Relaxed structures from a DFT study of these cases:
- (dimethylamino)trimethylsilane adsorbed on TiN(111), with a full layer of NH in the places of the next N
- the reaction N-H* + SiMe3(NMe2) → N-SiMe3* + HNMe2 (SiMe3(NMe2) = (dimethylamino)trimethylsilane) on TiN(111), with a full layer of NH in the places of the next N

They can include metastable forms and reference structures, such as a clean host or a free molecule. Learned potentials proposed many of the starting structures, and made any amorphous part.

A slab (C3H20N48O12SiTi48), relaxed in r2SCAN+rVV10 with the first 48 atoms held:
132
Lattice="10.3475 0 0 -5.1737 8.9612 0 0 0 30" pbc="T T F"
O 1.725 0 6
O 6.898 0 6
O -0.862 1.494 6
O 4.312 1.494 6
O 1.725 2.987 6
O 6.898 2.987 6
O -0.862 4.481 6
O 4.312 4.481 6
O -3.449 5.974 6
O 1.725 5.974 6
O -0.862 7.468 6
O 4.312 7.468 6
Ti 3.449 0 6.95
Ti 8.623 0 6.95
Ti 0.862 1.494 6.95
Ti 6.036 1.494 6.95
Ti -1.725 2.987 6.95
Ti 3.449 2.987 6.95
Ti 0.862 4.481 6.95
Ti 6.036 4.481 6.95
Ti -1.725 5.974 6.95
Ti 3.449 5.974 6.95
Ti -4.312 7.468 6.95
Ti 0.862 7.468 6.95
N 0 0 8.17
N 5.174 0 8.17
N 2.587 1.494 8.17
N 7.761 1.494 8.17
N 0 2.987 8.17
N 5.174 2.987 8.17
N -2.587 4.481 8.17
N 2.587 4.481 8.17
N 0 5.974 8.17
N 5.174 5.974 8.17
N -2.587 7.468 8.17
N 2.587 7.468 8.17
Ti 1.725 0 9.389
Ti 6.898 0 9.389
Ti -0.862 1.494 9.389
Ti 4.312 1.494 9.389
Ti 1.725 2.987 9.389
Ti 6.898 2.987 9.389
Ti -0.862 4.481 9.389
Ti 4.312 4.481 9.389
Ti -3.449 5.974 9.389
Ti 1.725 5.974 9.389
Ti -0.862 7.468 9.389
Ti 4.312 7.468 9.389
N 3.449 0.002 10.61
N 8.622 0.003 10.609
N 0.866 1.494 10.609
N 6.036 1.498 10.615
N -1.725 2.987 10.611
N 3.454 2.985 10.614
N 0.865 4.479 10.609
N 6.033 4.478 10.613
N -1.727 5.973 10.608
N 3.451 5.974 10.611
N 0.863 7.471 10.608
N 6.034 7.466 10.61
Ti 0 0.002 11.829
Ti 5.174 0.005 11.835
Ti 2.588 1.495 11.84
Ti 7.76 1.495 11.839
Ti 0.002 2.983 11.825
Ti 2.591 4.478 11.836
Ti 7.756 4.479 11.836
Ti 0 5.976 11.816
Ti 5.174 5.972 11.84
Ti -2.588 7.469 11.825
Ti 2.588 7.472 11.825
Ti 5.175 2.989 11.857
N -0.861 1.493 13.049
N -0.861 4.48 13.035
N 1.726 5.975 13.036
N -0.863 7.468 13.036
N 4.311 7.469 13.047
N -3.45 8.96 13.048
N 6.896 0.01 13.053
N 4.314 1.5 13.068
N 1.733 2.985 13.052
N 6.892 2.986 13.069
N 4.316 4.476 13.07
N 6.892 5.968 13.053
Ti 3.45 0.006 14.276
Ti 0.858 1.499 14.281
Ti 6.036 1.5 14.325
Ti 3.456 2.987 14.322
Ti 8.619 2.986 14.275
Ti 0.854 4.48 14.261
Ti 6.032 4.475 14.324
Ti -1.723 5.984 14.262
Ti 3.454 5.972 14.275
Ti -4.305 7.472 14.28
Ti 0.87 7.462 14.262
Ti 3.451 8.956 14.28
N -2.567 4.492 15.324
N 2.567 4.493 15.322
N 0 5.975 15.339
N 2.585 7.464 15.35
N 0 8.938 15.324
N 0.001 0.001 15.353
N 2.581 1.489 15.363
N 7.769 1.491 15.364
N -0.002 2.992 15.35
N 5.174 5.983 15.363
N -2.582 7.469 15.35
N 5.174 2.987 15.496
H -2.482 4.527 16.329
H 2.491 4.541 16.327
H -0.01 8.845 16.329
H -0.001 0 16.367
H 2.537 1.452 16.376
H 7.824 1.464 16.376
H -0.001 3.004 16.365
H -0.003 5.973 16.354
H 5.165 6.045 16.375
H -2.574 7.465 16.365
H 2.574 7.459 16.364
Si 5.173 2.986 17.232
H 4.168 0.726 17.815
H 7.633 3.246 17.814
H 3.719 4.988 17.812
H 5.94 0.679 17.922
H 2.791 3.479 17.919
H 6.789 4.804 17.92
C 5.056 1.302 18.085
C 6.69 3.728 18.084
C 3.773 3.931 18.083
H 4.999 1.497 19.16
H 6.552 3.583 19.16
H 3.968 3.884 19.158

A slab (C3H20N48O12SiTi48), relaxed in r2SCAN+rVV10 with the first 48 atoms held:
132
Lattice="10.3475 0 0 -5.1737 8.9612 0 0 0 30" pbc="T T F"
O 1.725 0 6
O 6.898 0 6
O -0.862 1.494 6
O 4.312 1.494 6
O 1.725 2.987 6
O 6.898 2.987 6
O -0.862 4.481 6
O 4.312 4.481 6
O -3.449 5.974 6
O 1.725 5.974 6
O -0.862 7.468 6
O 4.312 7.468 6
Ti 3.449 0 6.95
Ti 8.623 0 6.95
Ti 0.862 1.494 6.95
Ti 6.036 1.494 6.95
Ti -1.725 2.987 6.95
Ti 3.449 2.987 6.95
Ti 0.862 4.481 6.95
Ti 6.036 4.481 6.95
Ti -1.725 5.974 6.95
Ti 3.449 5.974 6.95
Ti -4.312 7.468 6.95
Ti 0.862 7.468 6.95
N 0 0 8.17
N 5.174 0 8.17
N 2.587 1.494 8.17
N 7.761 1.494 8.17
N 0 2.987 8.17
N 5.174 2.987 8.17
N -2.587 4.481 8.17
N 2.587 4.481 8.17
N 0 5.974 8.17
N 5.174 5.974 8.17
N -2.587 7.468 8.17
N 2.587 7.468 8.17
Ti 1.725 0 9.389
Ti 6.898 0 9.389
Ti -0.862 1.494 9.389
Ti 4.312 1.494 9.389
Ti 1.725 2.987 9.389
Ti 6.898 2.987 9.389
Ti -0.862 4.481 9.389
Ti 4.312 4.481 9.389
Ti -3.449 5.974 9.389
Ti 1.725 5.974 9.389
Ti -0.862 7.468 9.389
Ti 4.312 7.468 9.389
N 3.449 0.002 10.611
N 8.622 0.003 10.61
N 0.866 1.494 10.609
N 6.036 1.498 10.615
N 3.454 2.986 10.614
N 8.622 2.987 10.611
N 0.865 4.479 10.609
N 6.033 4.479 10.613
N -1.727 5.973 10.608
N 3.451 5.974 10.611
N 0.863 7.471 10.608
N 6.035 7.466 10.61
Ti 0 0.002 11.828
Ti 5.175 0.004 11.836
Ti 2.588 1.496 11.84
Ti 7.76 1.495 11.84
Ti 0.001 2.984 11.826
Ti 2.592 4.479 11.836
Ti 7.756 4.479 11.836
Ti 0.001 5.976 11.817
Ti 5.174 5.972 11.84
Ti -2.589 7.468 11.825
Ti 2.588 7.472 11.825
Ti 5.175 2.989 11.858
N -0.862 1.493 13.048
N -0.862 4.48 13.036
N 1.726 5.976 13.036
N -0.863 7.468 13.037
N 4.311 7.469 13.048
N -3.449 8.96 13.047
N 6.897 0.009 13.054
N 4.314 1.5 13.068
N 1.733 2.985 13.052
N 6.892 2.986 13.07
N 4.316 4.476 13.07
N 6.893 5.968 13.053
Ti 3.451 0.006 14.277
Ti 0.857 1.499 14.277
Ti 6.035 1.5 14.325
Ti 3.456 2.987 14.322
Ti 8.618 2.986 14.277
Ti 0.854 4.478 14.261
Ti 6.032 4.477 14.323
Ti -1.723 5.984 14.264
Ti 3.454 5.972 14.277
Ti -4.305 7.473 14.279
Ti 0.87 7.461 14.263
Ti 3.452 8.956 14.281
N -2.569 4.493 15.326
N 2.567 4.491 15.323
N 0 5.974 15.34
N 0.001 8.938 15.325
N 0.002 0.002 15.353
N 2.579 1.489 15.362
N 7.768 1.49 15.364
N -0.002 2.991 15.35
N 5.174 5.984 15.362
N -2.582 7.469 15.351
N 2.586 7.464 15.351
N 5.173 2.987 15.494
H -2.489 4.527 16.332
H 2.488 4.541 16.328
H -0.008 8.845 16.33
H 0.024 0.006 16.368
H 2.522 1.464 16.374
H 7.825 1.457 16.376
H -0.003 3.001 16.365
H 0.001 5.97 16.355
H 5.175 6.045 16.374
H -2.57 7.465 16.366
H 2.579 7.459 16.366
Si 5.165 2.982 17.23
H 4.06 0.749 17.757
H 7.648 3.154 17.768
H 3.772 5.047 17.764
H 5.82 0.66 17.974
H 2.822 3.562 17.971
H 6.836 4.718 17.976
C 4.943 1.306 18.079
C 6.721 3.635 18.085
C 3.818 4.003 18.08
H 4.827 1.508 19.148
H 6.602 3.438 19.155
H 4.047 3.998 19.15
